Relaxed point defects in ThPt3Be2 (P6/mmm)

Each is one defect in a periodic cell, named by the atoms that it adds and removes. Nearby atoms may have rearranged, and its site needn't be the most stable one. Unless it was free, the lattice is the bulk crystal's, which may come from another functional.

One Pt vacancy (Be18Pt26Th9, net moment 2.2 μB), relaxed in r2SCAN:
53
Lattice="0 9.4951 0 8.223 -4.7476 0 0 0 -10.7071" pbc="T T T"
Be 5.488 -3.162 -10.698
Be 8.217 -1.585 -10.698
Th 0.015 0 -10.689
Th 5.467 0 -10.689
Be 8.217 1.585 -10.698
Be 5.488 3.162 -10.698
Th 2.741 4.748 -10.658
Be 2.741 -1.522 -10.643
Be 2.741 1.522 -10.643
Pt 6.853 -2.374 -8.923
Pt 4.122 -2.267 -8.923
Pt 1.36 2.267 -8.923
Pt 4.122 2.267 -8.923
Pt 6.853 2.374 -8.923
Pt 0.026 4.748 -8.923
Pt 5.456 4.748 -8.923
Pt 1.36 7.228 -8.923
Be 2.741 -1.522 -7.202
Th 0.015 0 -7.156
Th 5.467 0 -7.156
Be 2.741 1.522 -7.202
Th 2.741 4.748 -7.187
Be 5.488 -3.162 -7.147
Be 8.217 -1.585 -7.147
Be 8.217 1.585 -7.147
Be 5.488 3.162 -7.147
Pt 2.741 0 -5.399
Pt 1.376 2.379 -5.38
Pt 4.106 2.379 -5.38
Pt 0 4.748 -5.37
Pt 5.482 4.748 -5.37
Pt 1.376 7.116 -5.38
Pt 4.106 7.116 -5.38
Pt 6.853 -2.374 -5.339
Pt 6.853 2.374 -5.339
Be 2.741 -1.581 -3.569
Th 5.5 0 -3.569
Be 2.741 1.581 -3.569
Be 0.036 3.162 -3.569
Be 5.446 3.162 -3.569
Th 2.741 4.748 -3.569
Th 8.205 4.748 -3.569
Be 0.036 6.333 -3.569
Be 5.446 6.333 -3.569
Pt 6.853 -2.374 -1.8
Pt 1.376 2.379 -1.758
Pt 4.106 2.379 -1.758
Pt 6.853 2.374 -1.8
Pt 0 4.748 -1.769
Pt 5.482 4.748 -1.769
Pt 1.376 7.116 -1.758
Pt 4.106 7.116 -1.758
Pt 2.741 0 -1.739
